Relaxed crystal structures

ZnSnP2 (P-4m2), relaxed in r2SCAN:
{"group": "P-4m2", "cell": {"a": 4.004, "c": 5.634}, "sites": [["Zn", "1a", 0, 0, 0], ["Sn", "1c", 0.5, 0.5, 0.5], ["P", "2g", 0, 0.5, 0.2269]]}

ZnGa2SnP4 (I-42m), relaxed in r2SCAN:
{"group": "I-42m", "cell": {"a": 5.545, "c": 11.132}, "sites": [["Zn", "2a", 0, 0, 0], ["Sn", "2b", 0, 0, 0.5], ["Ga", "4d", 0, 0.5, 0.25], ["P", "8i", 0.2385, 0.2385, 0.1296]]}

BeSnP2 (P-4m2), relaxed in r2SCAN:
{"group": "P-4m2", "cell": {"a": 3.859, "c": 5.386}, "sites": [["Be", "1a", 0, 0, 0], ["Sn", "1c", 0.5, 0.5, 0.5], ["P", "2g", 0, 0.5, 0.2043]]}

Be2SnSiP4 (P-4m2), relaxed in r2SCAN:
{"group": "P-4m2", "cell": {"a": 3.727, "c": 10.536}, "sites": [["Sn", "1a", 0, 0, 0], ["Si", "1d", 0, 0, 0.5], ["Be", "2f", 0.5, 0.5, 0.2621], ["P", "2g", 0, 0.5, 0.1547], ["P", "2g", 0, 0.5, 0.6272]]}

Be2SnP2Se (I-4m2), relaxed in r2SCAN:
{"group": "I-4m2", "cell": {"a": 3.803, "c": 15.898}, "sites": [["Sn", "2a", 0, 0, 0], ["Se", "2d", 0, 0.5, 0.75], ["Be", "4e", 0, 0, 0.3299], ["P", "4f", 0, 0.5, 0.101]]}

BeAlSnP3 (Imm2), relaxed in r2SCAN:
{"group": "Imm2", "cell": {"a": 3.872, "b": 3.881, "c": 16.249}, "sites": [["Sn", "2a", 0, 0, 0], ["Be", "2a", 0, 0, 0.6655], ["Al", "2a", 0, 0, 0.3134], ["P", "2b", 0, 0.5, 0.0957], ["P", "2b", 0, 0.5, 0.733], ["P", "2b", 0, 0.5, 0.4011]]}

BeSnP2 (Pna21), relaxed in r2SCAN:
{"group": "Pna2_1", "cell": {"a": 6.613, "b": 7.612, "c": 6.31}, "sites": [["Sn", "4a", 0.088, 0.6238, 0], ["Be", "4a", 0.0804, 0.1254, -0.0015], ["P", "4a", 0.0627, 0.1006, 0.3466], ["P", "4a", 0.1035, 0.6499, 0.3989]]}

BeSnP2 (P3m1), relaxed in r2SCAN:
{"group": "P3m1", "cell": {"a": 3.735, "c": 6.1}, "sites": [["Sn", "1a", 0, 0, 0], ["P", "1b", "1/3", "2/3", 0.2186], ["Be", "1b", "1/3", "2/3", 0.5708], ["P", "1c", "2/3", "1/3", 0.6735]]}

Be3Sn2P4Se (I-4m2), relaxed in r2SCAN:
{"group": "I-4m2", "cell": {"a": 3.827, "c": 26.637}, "sites": [["Be", "2a", 0, 0, 0], ["Be", "4e", 0, 0, 0.2026], ["Sn", "4e", 0, 0, 0.6017], ["P", "4f", 0, 0.5, 0.0416], ["P", "4f", 0, 0.5, 0.6618], ["Se", "2c", 0, 0.5, 0.25]]}

Be3Sn2P4Se (F222), relaxed in r2SCAN:
{"group": "F222", "cell": {"a": 5.381, "b": 16.084, "c": 26.958}, "sites": [["Be", "4a", 0, 0, 0], ["Be", "16k", 0.001, 0.3293, 0.2004], ["Be", "16k", -0.0015, 0.3325, 0.3984], ["Sn", "8f", 0, 0.3334, 0], ["Sn", "8g", 0, 0, 0.2004], ["Sn", "8g", 0, 0, 0.3997], ["Se", "4d", 0.25, 0.25, 0.75], ["Se", "8h", 0.25, 0.25, 0.1501], ["P", "8h", 0.25, 0.25, 0.5606], ["P", "8i", 0.25, 0.1013, 0.25], ["P", "16k", 0.7451, 0.1005, 0.1512], ["P", "16k", 0.1976, 0.0832, 0.0503]]}

Be3Sn2P4Se (Cmc21), relaxed in r2SCAN:
{"group": "Cmc2_1", "cell": {"a": 3.808, "b": 32.63, "c": 6.267}, "sites": [["Be", "4a", 0, 0.0332, 0.0017], ["Be", "4a", 0, 0.235, -0.005], ["Sn", "4a", 0, 0.4333, 0.0037], ["Sn", "4a", 0, 0.6357, 0.004], ["Be", "4a", 0, 0.8305, 0], ["P", "4a", 0, 0.0273, 0.3501], ["Se", "4a", 0, 0.2341, 0.3647], ["P", "4a", 0, 0.4388, 0.4031], ["P", "4a", 0, 0.6413, 0.4029], ["P", "4a", 0, 0.8252, 0.3498]]}

Be3Sn2P4Se (P222), relaxed in r2SCAN:
{"group": "P222", "cell": {"a": 5.377, "b": 10.766, "c": 26.859}, "sites": [["Be", "1a", 0, 0, 0], ["Sn", "2r", 0.5, 0, 0.1001], ["Sn", "2q", 0, 0, 0.2005], ["Be", "2r", 0.5, 0, 0.3007], ["Sn", "2q", 0, 0, 0.4003], ["Sn", "1f", 0.5, 0, 0.5], ["Sn", "1c", 0, 0.5, 0], ["Be", "2t", 0.5, 0.5, 0.1031], ["Be", "2s", 0, 0.5, 0.1976], ["Sn", "2t", 0.5, 0.5, 0.3008], ["Be", "2s", 0, 0.5, 0.4036], ["Be", "1h", 0.5, 0.5, 0.5], ["Sn", "2o", 0.5, 0.2508, 0], ["Be", "4u", -0.0012, 0.2532, 0.1008], ["Be", "4u", 0.5009, 0.2532, 0.2], ["Sn", "4u", -0.0005, 0.2506, 0.3007], ["Be", "4u", 0.4978, 0.2536, 0.4018], ["Be", "2n", 0, 0.2578, 0.5], ["P", "4u", 0.1978, 0.1255, 0.05], ["P", "4u", 0.7498, 0.1511, 0.1503], ["P", "4u", 0.3019, 0.1253, 0.2507], ["P", "4u", 0.6965, 0.1259, 0.3508], ["P", "4u", 0.2455, 0.1515, 0.451], ["P", "4u", 0.746, 0.3773, 0.0606], ["Se", "4u", 0.2499, 0.3742, 0.1504], ["P", "4u", 0.7537, 0.3773, 0.2401], ["P", "4u", 0.2455, 0.377, 0.3612], ["Se", "4u", 0.7481, 0.3776, 0.4513]]}

Be3Sn2P4Se (P1), relaxed in r2SCAN:
{"group": "P1", "cell": {"a": 6.606, "b": 6.574, "c": 5.378, "alpha": 65.7, "beta": 65.92, "gamma": 80.25}, "sites": [["Be", "1a", 0, 0, 0], ["Be", "1a", 0.4249, 0.1918, 0.2055], ["Be", "1a", 0.8028, 0.389, 0.4301], ["Sn", "1a", 0.2131, 0.6035, 0.5913], ["Sn", "1a", 0.6176, 0.8103, 0.8033], ["Se", "1a", 0.1042, 0.2706, 0.0998], ["P", "1a", 0.5359, 0.4581, 0.263], ["P", "1a", 0.9073, 0.6982, 0.4019], ["P", "1a", 0.2901, 0.9369, 0.6506], ["P", "1a", 0.7192, 0.1279, 0.867]]}
